Relaxed point defects in GaAs3In2Mg3Se3 (Pmm2)

Each is one defect in a periodic cell, named by the atoms that it adds and removes. Nearby atoms may have rearranged, and its site needn't be the most stable one. Unless it was free, the lattice is the bulk crystal's, which may come from another functional.

In in place of one Se atom (As12Ga4In9Mg12Se11, charge +4, atomic moments summing to 0.5 μB), relaxed in r2SCAN:
48
Lattice="-8.4168 0 5.9491 8.4168 0 5.9491 0 12.6952 0" pbc="T T T"
Ga -0.053 12.596 0.166
Mg -0.04 8.497 0.391
As -2.134 12.692 1.53
As 2.117 12.666 1.516
Se -2.117 8.503 1.849
Se 2.097 8.482 1.821
Se -2.167 4.329 1.9
In -1.982 2.01 3.164
In -2.117 10.732 3.283
Mg -2.111 6.489 3.371
In 2.112 10.658 3.361
In 2.118 1.734 3.541
Mg 2.097 6.809 3.683
As -4.223 2.004 4.758
Se -4.212 6.416 4.84
As -4.222 10.596 4.797
As -0.024 10.634 4.81
As 4.251 10.633 4.803
As -0.04 2.162 4.868
As 4.264 2.16 4.881
Se -0.047 6.381 4.87
Se 4.241 6.386 4.871
Mg -3.631 4.278 5.933
Mg 7.807 4.255 5.894
Ga 0.006 0.007 6.074
Ga -4.136 12.61 6.111
Ga 4.22 12.693 6.077
Mg -4.19 8.506 6.329
Mg -0.017 8.519 6.337
Mg 4.21 8.525 6.34
Mg 0.068 4.315 6.36
Mg 4.131 4.321 6.362
In -6.321 2.64 6.479
As 2.112 12.658 7.409
As -2.061 0.007 7.473
Se -2.111 8.507 7.785
Se 2.095 8.453 7.794
Se -2.04 4.34 7.86
Se 2.1 4.326 7.871
In 2.122 1.974 9.029
In -2.218 2.011 9.114
In -2.078 10.734 9.219
In 2.106 10.717 9.194
Mg -2.11 6.508 9.323
Mg 2.094 6.425 9.362
As 0.032 1.981 10.692
As 0.017 10.582 10.748
Se -0.013 6.413 10.794

In in place of one Se atom (As12Ga4In9Mg12Se11, charge -2, atomic moments summing to 0.4 μB), loosely relaxed in r2SCAN:
48
Lattice="-8.4168 0 5.9491 8.4168 0 5.9491 0 12.6952 0" pbc="T T T"
Mg 0.016 4.188 0.065
Ga 0.037 12.646 0.129
Mg 0.065 8.395 0.329
As 2.089 0.109 1.534
As -2.074 12.631 1.495
In 2.116 4.733 1.666
Se -2.009 4.204 1.788
Se -2.012 8.448 1.846
Se 2.107 8.446 1.911
In 2.085 2.385 3.089
In -1.999 1.914 3.229
In 2.102 10.798 3.176
Mg -1.94 6.31 3.271
In -2.072 10.72 3.313
Mg 2.155 6.466 3.671
Se -4.098 6.399 4.634
As -4.156 1.987 4.693
As 0.052 2.045 4.817
As 4.132 2.044 4.804
As -4.229 10.547 4.797
As 0.044 10.594 4.82
As 4.169 10.589 4.81
Se -0.049 6.366 4.998
Se 4.307 6.372 5.043
Mg -4.19 4.199 6.011
Ga -4.274 12.645 6.077
Ga -0.023 12.68 6.086
Ga 4.22 12.68 6.076
Mg -0.036 4.147 6.324
Mg 4.253 4.131 6.331
Mg -4.278 8.387 6.273
Mg -0.055 8.51 6.361
Mg 4.265 8.529 6.379
As -2.155 12.631 7.438
As 2.102 12.654 7.441
Se -2.188 4.211 7.735
Se 2.104 4.213 7.79
Se -2.197 8.433 7.78
Se 2.101 8.407 7.781
In -2.225 1.913 9.173
In 2.094 1.909 9.202
Mg -2.262 6.311 9.226
In -2.132 10.71 9.246
In 2.101 10.704 9.193
Mg 2.104 6.296 9.308
As -0.073 1.983 10.641
Se -0.102 6.403 10.592
As 0.013 10.548 10.745

In in place of one As atom (As11Ga4In9Mg12Se12, charge -2), loosely relaxed in r2SCAN:
48
Lattice="-8.4168 0 5.9491 8.4168 0 5.9491 0 12.6952 0" pbc="T T T"
Ga -0.038 0.006 0.043
Mg 0.047 4.21 0.29
Mg 0.045 8.492 0.288
Se -2.03 4.312 1.814
Se 2.107 4.34 1.821
Se 2.099 8.35 1.821
Se -2.031 8.375 1.812
In -2.027 1.971 3.213
In -2.021 10.715 3.209
In 2.099 1.962 3.292
In 2.106 10.727 3.292
Mg -2.062 6.344 3.377
Mg 2.104 6.345 3.37
As -4.145 2.112 4.699
As -4.139 10.58 4.697
Se -4.207 6.346 4.78
As -0.017 2.121 4.875
As 4.215 2.124 4.87
Se 0.01 6.348 4.871
Se 4.196 6.348 4.87
As -0.012 10.573 4.872
As 4.221 10.571 4.872
Ga -4.179 12.692 5.991
Ga 4.214 0.001 6.111
Ga -0.01 12.694 6.116
Mg -4.255 4.206 6.236
Mg -4.258 8.487 6.239
Mg -0.044 4.224 6.334
Mg 4.249 4.223 6.333
Mg -0.046 8.473 6.335
Mg 4.248 8.47 6.334
As -2.12 0.004 7.416
As 2.104 0.001 7.449
In -6.318 12.692 7.372
As 6.32 12.693 7.416
Se -2.181 4.319 7.762
Se 2.103 4.278 7.772
Se -2.184 8.383 7.765
Se 2.101 8.417 7.773
In -2.189 1.98 9.159
In 2.101 1.958 9.21
In -2.182 10.724 9.163
In 2.106 10.738 9.209
Mg 2.104 6.348 9.283
Mg -2.148 6.35 9.328
As -0.071 2.116 10.648
As -0.064 10.587 10.65
Se -0.002 6.35 10.729

In in place of one As atom (As11Ga4In9Mg12Se12, charge -1, atomic moments summing to 0.6 μB), loosely relaxed in r2SCAN:
48
Lattice="-8.4168 0 5.9491 8.4168 0 5.9491 0 12.6952 0" pbc="T T T"
Ga -0.142 0.015 0.114
Mg 0.014 4.232 0.3
Mg 0.017 8.474 0.297
Se -2.061 4.288 1.83
Se 2.102 4.399 1.797
Se 2.1 8.298 1.798
Se -2.061 8.395 1.819
In -2.075 1.969 3.233
In 2.117 2.089 3.202
In 2.122 10.608 3.203
In -2.057 10.712 3.219
Mg -2.066 6.345 3.37
Mg 2.104 6.348 3.421
As -4.181 2.085 4.769
As 0.004 2.103 4.806
As 4.202 2.123 4.82
Se -4.203 6.342 4.773
As -4.16 10.588 4.756
As 0.011 10.582 4.807
As 4.212 10.581 4.815
Se 0.002 6.347 4.877
Se 4.208 6.349 4.874
Ga 4.162 0.003 6.058
Ga -4.062 12.676 6.063
Ga 0.04 12.692 6.063
Mg -4.235 4.226 6.245
Mg -4.231 8.458 6.248
Mg -0.023 4.204 6.313
Mg 4.233 4.218 6.326
Mg -0.025 8.485 6.319
Mg 4.229 8.484 6.32
In -6.327 0.001 7.365
As -2.03 0.004 7.439
As 6.227 -0.001 7.432
As 2.103 0.001 7.451
Se -2.153 4.302 7.757
Se 2.101 4.254 7.787
Se -2.153 8.404 7.767
Se 2.101 8.439 7.788
In 2.092 1.949 9.226
In -2.153 1.994 9.169
In -2.134 10.716 9.178
In 2.105 10.746 9.225
Mg 2.099 6.346 9.284
Mg -2.143 6.35 9.312
As -0.059 2.106 10.703
Se -0.013 6.353 10.727
As -0.04 10.607 10.712

In in place of one Mg atom (As12Ga4In9Mg11Se12, charge -1), relaxed in r2SCAN:
48
Lattice="-8.4168 0 5.9491 8.4168 0 5.9491 0 12.6952 0" pbc="T T T"
Ga -0.002 12.683 0.078
Mg -0.061 4.233 0.232
Mg 0.089 8.474 0.374
Se 2.104 4.102 1.55
Se -2.093 4.292 1.829
Se -2.076 8.501 1.809
Se 2.102 8.281 1.919
In 2.11 10.599 3.145
In 2.103 1.911 3.15
In -2.071 1.962 3.203
In -2.088 10.753 3.247
Mg -2.161 6.421 3.314
In 2.102 5.137 4.158
As -4.169 2.081 4.738
As 4.192 2.14 4.748
As 4.186 10.676 4.744
As 0.014 2.132 4.758
Se -4.234 6.394 4.795
As -4.209 10.59 4.764
As 0.037 10.675 4.752
Se -0.255 6.493 4.935
Se 4.46 6.498 4.938
Ga 0.01 0.049 6.036
Ga 4.194 0.055 6.024
Ga -4.206 12.687 6.017
Mg -4.149 4.237 6.181
Mg -0.023 4.296 6.27
Mg 4.228 4.299 6.268
Mg -4.301 8.479 6.324
Mg -0.031 8.597 6.287
Mg 4.239 8.604 6.286
As -2.108 0 7.409
As 2.108 0.046 7.431
As 6.309 0.005 7.405
As -6.309 12.619 7.388
Se 2.103 8.464 7.745
Se -2.118 4.291 7.78
Se 2.104 4.301 7.8
Se -2.136 8.494 7.755
In -2.134 1.963 9.151
In 2.105 2.004 9.201
In -2.102 10.742 9.197
In 2.112 10.755 9.166
Mg -2.054 6.42 9.266
Mg 2.102 6.385 9.295
As -0.037 2.072 10.691
Se 0.021 6.389 10.741
As 0.016 10.589 10.717

One interstitial Mg atom (As24Ga8In16Mg25Se24, charge +2), relaxed in r2SCAN:
97
Lattice="-8.4168 0 -11.8983 -8.4168 0 11.8983 -8.4168 12.6952 0" pbc="T T T"
Ga -8.433 0 -11.766
Se -10.532 4.282 -10.055
Se -14.721 8.441 -10.088
In -10.516 1.98 -8.664
In -14.724 10.712 -8.646
Mg -14.716 6.365 -8.537
Mg -10.533 6.365 -8.537
As -12.624 2.101 -7.114
As -8.421 2.095 -7.108
Se -12.624 6.355 -7.062
As -16.838 10.601 -7.108
As -12.624 10.609 -7.108
Ga -12.623 0 -5.914
Ga -8.334 0 -5.877
Ga -4.207 0 -5.848
Mg -12.624 4.235 -5.626
Mg -8.393 4.242 -5.637
Mg -16.81 8.453 -5.637
Mg -12.624 8.476 -5.618
As -10.485 0 -4.425
As -6.292 0 -4.443
Se -14.74 4.317 -4.14
Se -10.507 4.317 -4.141
Se -6.31 4.273 -4.125
Se -18.924 8.379 -4.141
Se -14.727 8.423 -4.125
Se -10.522 8.423 -4.125
Mg -12.624 0.001 -2.848
In -6.273 1.985 -2.721
In -14.89 2.105 -2.707
In -10.358 2.105 -2.707
In -18.776 10.591 -2.707
In -14.69 10.71 -2.721
In -10.559 10.71 -2.721
Mg -18.932 6.319 -2.566
Mg -6.316 6.319 -2.566
Mg -14.733 6.377 -2.566
Mg -10.515 6.376 -2.566
As -12.624 2.059 -1.223
As -21.041 10.637 -1.223
As -16.909 2.101 -1.117
As -8.339 2.101 -1.117
As -4.208 2.098 -1.144
Se -16.833 6.347 -1.11
Se -12.624 6.33 -1.121
Se -8.416 6.348 -1.11
As -16.757 10.594 -1.117
As -12.625 10.598 -1.144
As -8.493 10.594 -1.117
Ga -8.396 0 0.132
Ga -4.206 0 0.112
Ga -12.622 0 0.235
Mg -12.623 4.225 0.33
Mg -4.207 4.24 0.339
Mg -21.041 8.471 0.33
Mg -12.624 8.456 0.339
Mg -16.849 4.247 0.363
Mg -8.399 4.247 0.362
Mg -16.816 8.448 0.362
Mg -8.433 8.448 0.363
As -14.75 0 1.513
As -10.495 0 1.515
As -6.298 0 1.505
As -2.114 0 1.505
Se -14.721 4.254 1.811
Se -10.526 4.255 1.811
Se -6.299 4.282 1.842
Se -18.943 8.441 1.811
Se -14.716 8.414 1.842
Se -10.532 8.414 1.843
In -6.315 1.98 3.234
In -14.732 10.715 3.234
In -10.516 10.715 3.235
In -14.724 1.983 3.253
In -10.524 1.984 3.253
In -18.941 10.711 3.253
Mg -14.716 6.331 3.361
Mg -10.533 6.331 3.361
As -12.624 2.087 4.79
As -8.41 2.095 4.791
Se -16.833 6.348 4.802
Se -12.625 6.34 4.836
Se -8.416 6.347 4.802
As -16.827 10.6 4.791
As -12.624 10.594 4.785
Ga -8.497 0 6.021
Mg -12.624 4.219 6.281
Mg -8.437 4.242 6.262
Mg -16.854 8.453 6.262
Mg -12.624 8.46 6.272
As -10.538 0 7.456
As -6.344 0 7.472
Se -10.521 4.273 7.773
Se -14.74 8.379 7.758
In -10.559 1.986 9.178
In -14.89 10.591 9.192
Se -12.624 6.365 10.777

As in place of one Ga atom (As25Ga7In16Mg24Se24, charge +2), relaxed in r2SCAN:
96
Lattice="-8.4168 0 -11.8983 -8.4168 0 11.8983 -8.4168 12.6952 0" pbc="T T T"
As -8.417 0 -11.742
Se -10.528 4.285 -10.083
Se -14.724 8.409 -10.083
In -10.5 2.034 -8.642
In -14.753 10.659 -8.642
Mg -14.728 6.335 -8.527
Mg -10.524 6.359 -8.527
As -12.633 2.083 -7.144
As -8.418 2.101 -7.093
Se -12.626 6.347 -7.066
As -16.835 10.593 -7.093
As -12.62 10.611 -7.144
Ga -12.608 0 -5.866
Ga -4.226 -0.001 -5.866
Ga -8.417 -0.001 -5.837
Mg -12.627 4.215 -5.629
Mg -8.417 4.247 -5.611
Mg -16.834 8.447 -5.611
Mg -12.624 8.479 -5.629
As -10.52 0 -4.474
As -6.313 0 -4.474
Se -14.74 4.248 -4.118
Se -10.528 4.283 -4.132
Se -6.307 4.284 -4.131
Se -18.944 8.411 -4.131
Se -14.724 8.411 -4.131
Se -10.511 8.446 -4.117
In -14.661 1.943 -2.754
In -10.591 10.752 -2.754
In -10.503 1.982 -2.739
In -6.333 1.983 -2.739
In -18.92 10.712 -2.739
In -14.749 10.712 -2.739
Mg -18.941 6.339 -2.592
Mg -14.728 6.34 -2.592
Mg -10.524 6.355 -2.592
Mg -6.311 6.355 -2.592
As -16.835 2.045 -1.185
As -12.606 2.111 -1.178
As -8.418 2.102 -1.176
As -4.23 2.11 -1.178
As -21.023 10.584 -1.178
As -16.835 10.593 -1.176
As -12.647 10.584 -1.178
As -8.417 10.65 -1.185
Se -16.835 6.301 -1.133
Se -12.626 6.347 -1.135
Se -8.418 6.394 -1.133
Ga -12.578 0 0.021
Ga -4.257 -0.001 0.021
Ga -8.417 0 0.072
Mg -12.612 4.24 0.326
Mg -8.417 4.248 0.311
Mg -4.222 4.24 0.326
Mg -16.834 8.446 0.311
Mg -21.029 8.455 0.326
Mg -12.639 8.455 0.326
Mg -16.834 4.223 0.366
Mg -8.417 8.471 0.366
As -14.701 -0.001 1.503
As -10.526 0 1.474
As -6.308 0 1.474
As -2.134 0 1.503
Se -14.724 4.285 1.815
Se -10.515 4.28 1.813
Se -6.32 4.28 1.813
Se -18.932 8.414 1.813
Se -14.737 8.414 1.813
Se -10.528 8.41 1.815
In -10.513 1.981 3.21
In -6.323 1.981 3.21
In -18.93 10.714 3.21
In -14.739 10.714 3.21
In -14.752 2.034 3.256
In -10.5 10.66 3.256
Mg -10.524 6.335 3.371
Mg -14.728 6.359 3.371
As -12.62 2.083 4.754
As -8.418 2.098 4.76
Se -12.626 6.347 4.833
Se -8.417 6.34 4.822
Se -16.834 6.354 4.822
As -16.835 10.596 4.761
As -12.633 10.612 4.755
Ga -8.417 0 6.004
Mg -12.624 4.215 6.269
Mg -8.417 4.215 6.266
Mg -16.834 8.479 6.266
Mg -12.627 8.479 6.269
As -10.518 0 7.389
As -6.316 0 7.389
Se -10.511 4.248 7.781
Se -14.74 8.447 7.781
In -10.592 1.942 9.144
In -14.661 10.752 9.144
Se -12.626 6.347 10.763

In in place of one Mg atom (As24Ga8In17Mg23Se24, charge +1), relaxed in r2SCAN:
96
Lattice="-8.4168 0 -11.8983 -8.4168 0 11.8983 -8.4168 12.6952 0" pbc="T T T"
Ga -16.834 12.625 -11.74
Se -10.526 4.255 -10.084
Se -14.733 8.405 -10.088
In -14.728 10.691 -8.665
In -10.526 1.91 -8.636
Mg -14.736 6.34 -8.543
Mg -10.511 6.369 -8.53
As -12.638 2.077 -7.123
As -8.419 2.074 -7.116
Se -12.623 6.331 -7.091
As -16.835 10.6 -7.127
As -12.626 10.589 -7.124
Ga -21.037 12.676 -5.851
Ga -12.631 12.676 -5.851
Ga -16.834 12.676 -5.835
Mg -12.618 4.212 -5.634
Mg -8.418 4.207 -5.618
Mg -16.835 8.466 -5.636
Mg -12.625 8.458 -5.631
As -18.941 12.683 -4.468
As -14.727 12.683 -4.467
Se -14.731 4.266 -4.14
Se -10.525 4.264 -4.131
Se -6.312 4.265 -4.131
Se -18.936 8.406 -4.138
Se -14.734 8.406 -4.138
Se -10.523 8.407 -4.134
In -14.651 1.965 -2.766
In -10.507 1.962 -2.725
In -6.331 1.962 -2.725
In -18.94 10.71 -2.725
In -14.731 10.71 -2.725
In -10.529 10.704 -2.723
Mg -18.979 6.339 -2.617
Mg -14.692 6.339 -2.616
Mg -10.516 6.337 -2.593
Mg -6.32 6.337 -2.593
As -16.835 1.968 -1.264
As -12.61 2.07 -1.168
As -8.419 2.073 -1.165
As -4.228 2.07 -1.168
As -21.042 10.592 -1.179
As -16.836 10.586 -1.185
As -12.629 10.593 -1.179
As -8.418 10.591 -1.188
Se -16.835 6.341 -1.144
Se -12.623 6.339 -1.126
Se -8.418 6.334 -1.127
Ga -21.038 12.671 0.104
Ga -16.835 12.673 0.101
Ga -12.631 12.671 0.104
In -16.835 4.087 0.234
Mg -12.595 4.209 0.297
Mg -8.418 4.21 0.323
Mg -4.241 4.209 0.297
Mg -21.05 8.469 0.321
Mg -12.62 8.469 0.321
Mg -8.418 8.461 0.317
Mg -16.835 8.494 0.352
As -23.14 12.671 1.489
As -18.938 12.677 1.478
As -14.731 12.677 1.478
As -10.528 12.672 1.489
Se -14.727 4.255 1.814
Se -10.526 4.265 1.819
Se -6.311 4.265 1.819
Se -18.945 8.409 1.812
Se -14.725 8.409 1.811
Se -10.52 8.405 1.811
In -10.521 1.957 3.22
In -6.317 1.957 3.22
In -18.94 10.712 3.232
In -14.73 10.712 3.232
In -10.525 10.691 3.233
In -14.728 1.91 3.262
Mg -10.517 6.34 3.355
Mg -14.743 6.368 3.367
As -12.617 2.077 4.776
As -8.419 2.073 4.767
Se -16.835 6.33 4.825
Se -12.631 6.331 4.807
Se -8.418 6.334 4.823
As -16.835 10.594 4.775
As -12.628 10.589 4.774
Ga -16.834 12.685 6.045
Mg -12.635 4.212 6.264
Mg -8.418 4.202 6.256
Mg -16.835 8.465 6.273
Mg -12.628 8.458 6.266
As -18.94 12.671 7.422
As -14.729 12.672 7.422
Se -10.523 4.266 7.758
Se -14.73 8.407 7.764
In -10.603 1.964 9.132
In -14.725 10.704 9.175
Se -12.63 6.339 10.772

Se in place of one As atom (As23Ga8In16Mg24Se25, charge +1), relaxed in r2SCAN:
96
Lattice="-8.4168 0 -11.8983 -8.4168 0 11.8983 -8.4168 12.6952 0" pbc="T T T"
Ga -8.416 0.004 -11.811
Se -10.51 4.273 -10.07
Se -14.73 8.42 -10.081
In -10.65 1.967 -8.743
In -14.711 10.704 -8.661
Mg -14.733 6.349 -8.537
Mg -10.529 6.361 -8.534
Se -8.417 2.038 -7.177
As -12.638 2.089 -7.093
Se -12.628 6.352 -7.075
As -16.834 10.608 -7.137
As -12.614 10.602 -7.122
Ga -21.053 12.677 -5.839
Ga -12.612 12.677 -5.839
Ga -16.833 12.597 -5.748
Mg -12.631 4.241 -5.616
Mg -8.416 4.201 -5.64
Mg -16.833 8.473 -5.621
Mg -12.624 8.475 -5.62
As -10.534 0.015 -4.451
As -6.297 0.015 -4.451
Se -10.506 4.257 -4.153
Se -6.326 4.256 -4.153
Se -14.73 4.278 -4.127
Se -18.937 8.429 -4.131
Se -14.729 8.428 -4.131
Se -10.518 8.413 -4.135
In -14.727 1.975 -2.723
In -10.522 1.985 -2.694
In -6.311 1.984 -2.694
In -18.936 10.717 -2.711
In -14.73 10.717 -2.711
In -10.52 10.713 -2.723
Mg -10.513 6.339 -2.601
Mg -6.32 6.34 -2.601
Mg -18.935 6.354 -2.589
Mg -14.731 6.354 -2.589
As -16.834 2.087 -1.18
As -12.634 2.093 -1.166
As -8.417 2.092 -1.162
As -4.2 2.093 -1.166
As -21.046 10.607 -1.176
As -16.833 10.614 -1.172
As -12.622 10.607 -1.176
As -8.417 10.608 -1.173
Se -16.833 6.348 -1.12
Se -12.62 6.347 -1.137
Se -8.417 6.344 -1.13
Ga -12.611 -0.001 0.098
Ga -8.415 0.002 0.109
Ga -4.219 -0.001 0.098
Mg -16.833 4.215 0.306
Mg -12.62 4.231 0.318
Mg -8.416 4.227 0.328
Mg -4.212 4.231 0.318
Mg -21.043 8.472 0.318
Mg -16.833 8.479 0.321
Mg -12.623 8.472 0.317
Mg -8.416 8.472 0.32
As -23.15 12.668 1.475
As -18.937 12.694 1.488
As -14.727 12.694 1.488
As -10.514 12.668 1.476
Se -14.74 4.273 1.828
Se -10.524 4.276 1.821
Se -6.308 4.276 1.821
Se -18.938 8.416 1.812
Se -14.728 8.416 1.812
Se -10.52 8.42 1.817
In -14.601 1.968 3.155
In -10.507 1.977 3.225
In -6.326 1.976 3.225
In -18.928 10.715 3.226
In -14.739 10.715 3.226
In -10.539 10.704 3.237
Mg -10.517 6.349 3.361
Mg -14.72 6.361 3.364
As -12.613 2.09 4.805
As -8.417 2.085 4.787
Se -16.833 6.311 4.813
Se -12.622 6.352 4.823
Se -8.417 6.352 4.825
As -16.834 10.591 4.778
As -12.637 10.602 4.776
Ga -16.833 12.681 6.05
Mg -12.618 4.241 6.282
Mg -8.416 4.225 6.275
Mg -16.833 8.454 6.268
Mg -12.625 8.475 6.278
As -18.932 12.692 7.435
As -14.733 12.692 7.436
Se -10.52 4.278 7.771
Se -14.732 8.414 7.763
In -10.524 1.975 9.175
In -14.73 10.713 9.176
Se -12.63 6.346 10.761

As in place of one Se atom (As25Ga8In16Mg24Se23, charge -1), relaxed in r2SCAN:
96
Lattice="-8.4168 0 -11.8983 -8.4168 0 11.8983 -8.4168 12.6952 0" pbc="T T T"
Ga -8.398 0.013 -11.786
Se -10.556 4.281 -10.088
Se -14.729 8.426 -10.082
In -10.49 1.996 -8.651
In -14.73 10.756 -8.678
Mg -10.504 6.346 -8.543
Mg -14.729 6.357 -8.543
As -12.618 2.1 -7.126
As -8.377 2.078 -7.129
Se -12.623 6.356 -7.082
As -16.828 10.604 -7.126
As -12.633 10.605 -7.126
Ga -8.411 0.007 -5.86
Ga -4.213 0.008 -5.86
Ga -12.621 0.021 -5.835
Mg -8.416 4.213 -5.65
Mg -12.624 4.227 -5.627
Mg -16.832 8.483 -5.63
Mg -12.627 8.483 -5.63
As -18.925 12.692 -4.473
As -14.729 12.687 -4.471
Se -14.73 4.286 -4.135
Se -10.513 4.277 -4.139
Se -6.313 4.28 -4.136
Se -18.936 8.445 -4.135
Se -14.729 8.43 -4.132
Se -10.523 8.445 -4.135
In -14.73 1.986 -2.697
In -10.525 1.965 -2.731
In -6.313 1.971 -2.731
In -18.939 10.739 -2.708
In -14.73 10.734 -2.709
In -10.522 10.738 -2.708
Mg -18.951 6.361 -2.613
Mg -14.73 6.354 -2.58
Mg -10.508 6.361 -2.613
Mg -6.313 6.357 -2.607
As -16.85 2.098 -1.177
As -12.611 2.098 -1.177
As -8.416 2.095 -1.188
As -4.211 2.094 -1.187
Se -16.864 6.376 -1.163
Se -12.596 6.376 -1.164
As -21.043 10.615 -1.169
As -16.836 10.62 -1.162
As -12.626 10.619 -1.162
As -8.418 10.616 -1.169
Se -8.408 6.357 -1.136
Ga -12.643 0.013 0.112
Ga -8.422 0.018 0.112
Ga -4.202 0.017 0.113
Mg -16.81 4.244 0.344
Mg -12.65 4.244 0.344
Mg -8.408 4.222 0.314
Mg -4.218 4.222 0.315
Mg -21.042 8.483 0.322
Mg -16.824 8.473 0.325
Mg -12.635 8.472 0.326
Mg -8.417 8.484 0.322
As -14.729 0.033 1.499
As -10.527 0.019 1.489
As -6.312 0.026 1.485
As -2.096 0.019 1.489
Se -10.487 4.281 1.81
Se -6.313 4.286 1.816
As -14.73 4.357 1.768
Se -18.938 8.432 1.82
Se -10.52 8.432 1.82
Se -14.73 8.46 1.836
In -14.73 2.168 3.112
In -10.553 1.995 3.247
In -6.313 1.986 3.24
In -18.941 10.742 3.234
In -14.73 10.748 3.231
In -10.518 10.742 3.234
Mg -14.73 6.319 3.358
Mg -10.539 6.346 3.355
As -12.667 2.079 4.769
As -8.425 2.099 4.773
Se -8.42 6.355 4.816
As -16.834 10.633 4.779
As -12.627 10.633 4.778
Se -16.846 6.38 4.858
Se -12.613 6.381 4.857
Ga -8.42 0.02 6.064
Mg -12.626 4.214 6.248
Mg -8.418 4.226 6.271
Mg -16.836 8.504 6.276
Mg -12.623 8.505 6.276
As -6.312 0.018 7.439
As -18.95 12.691 7.425
Se -10.529 4.277 7.76
Se -14.729 8.442 7.77
In -10.52 1.964 9.167
In -14.73 10.741 9.189
Se -12.635 6.356 10.762

Ga in place of one As atom (As23Ga9In16Mg24Se24, charge -2), loosely relaxed in r2SCAN:
96
Lattice="-8.4168 0 -11.8983 -8.4168 0 11.8983 -8.4168 12.6952 0" pbc="T T T"
Ga -8.352 0.003 -11.763
Se -10.518 4.272 -10.091
Se -14.73 8.345 -10.089
In -14.731 10.806 -8.755
In -10.482 1.954 -8.656
Mg -14.731 6.321 -8.568
Mg -10.523 6.348 -8.561
As -12.619 2.083 -7.135
As -8.395 2.111 -7.102
Se -12.63 6.336 -7.094
As -16.812 10.584 -7.102
As -12.651 10.584 -7.102
Ga -8.414 0 -5.868
Ga -4.213 0 -5.868
Ga -12.633 0 -5.839
Mg -12.624 4.211 -5.64
Mg -8.422 4.226 -5.637
Mg -16.838 8.468 -5.638
Mg -12.624 8.468 -5.637
As -10.51 0 -4.488
As -6.313 0 -4.465
Se -14.732 4.282 -4.151
Se -10.521 4.307 -4.152
Se -18.937 8.387 -4.153
Se -10.525 8.388 -4.153
Se -6.315 4.292 -4.136
Se -14.731 8.403 -4.136
In -10.527 1.981 -2.751
In -18.943 10.713 -2.752
In -10.519 10.713 -2.751
In -14.731 1.976 -2.692
In -6.315 1.97 -2.724
In -14.731 10.725 -2.724
Mg -18.939 6.347 -2.593
Mg -14.731 6.338 -2.595
Mg -10.523 6.348 -2.592
Mg -6.314 6.357 -2.595
As -16.869 2.094 -1.203
As -12.595 2.09 -1.201
As -8.425 2.079 -1.187
As -4.206 2.079 -1.187
As -21.011 10.602 -1.202
As -16.841 10.616 -1.188
As -12.622 10.616 -1.187
As -8.452 10.604 -1.202
Se -8.42 6.34 -1.13
Se -16.837 6.356 -1.131
Se -12.625 6.355 -1.13
Ga -8.435 0 0.129
Ga -4.193 0 0.129
Ga -21.11 12.693 0.137
Mg -16.814 4.204 0.313
Mg -12.649 4.202 0.313
Mg -8.425 4.205 0.313
Mg -4.204 4.204 0.313
Mg -21.065 8.491 0.312
Mg -16.841 8.491 0.313
Mg -12.621 8.49 0.314
Mg -8.396 8.493 0.313
Ga -23.149 12.692 1.418
As -10.535 -0.001 1.467
As -6.314 -0.001 1.464
As -2.093 0.001 1.467
Se -6.315 4.238 1.805
Se -14.732 4.347 1.81
Se -10.529 4.272 1.807
Se -18.944 8.423 1.807
Se -10.517 8.423 1.807
Se -14.731 8.455 1.805
In -14.732 1.886 3.142
In -6.315 1.949 3.235
In -10.566 1.953 3.241
In -18.98 10.741 3.242
In -14.73 10.745 3.235
In -10.481 10.742 3.241
Mg -10.523 6.347 3.336
Mg -14.731 6.372 3.33
As -12.652 2.11 4.796
As -8.429 2.082 4.763
Se -8.416 6.335 4.803
Se -16.833 6.359 4.804
Se -12.63 6.359 4.803
As -16.844 10.612 4.763
As -12.618 10.612 4.763
Ga -8.413 0 6.059
Mg -12.625 4.226 6.26
Mg -8.422 4.21 6.258
Mg -16.838 8.484 6.258
Mg -12.624 8.484 6.258
As -10.534 0 7.411
As -6.314 0 7.442
Se -10.526 4.307 7.744
Se -14.731 8.413 7.747
In -10.52 1.983 9.147
In -14.731 10.719 9.206
Se -12.625 6.339 10.767
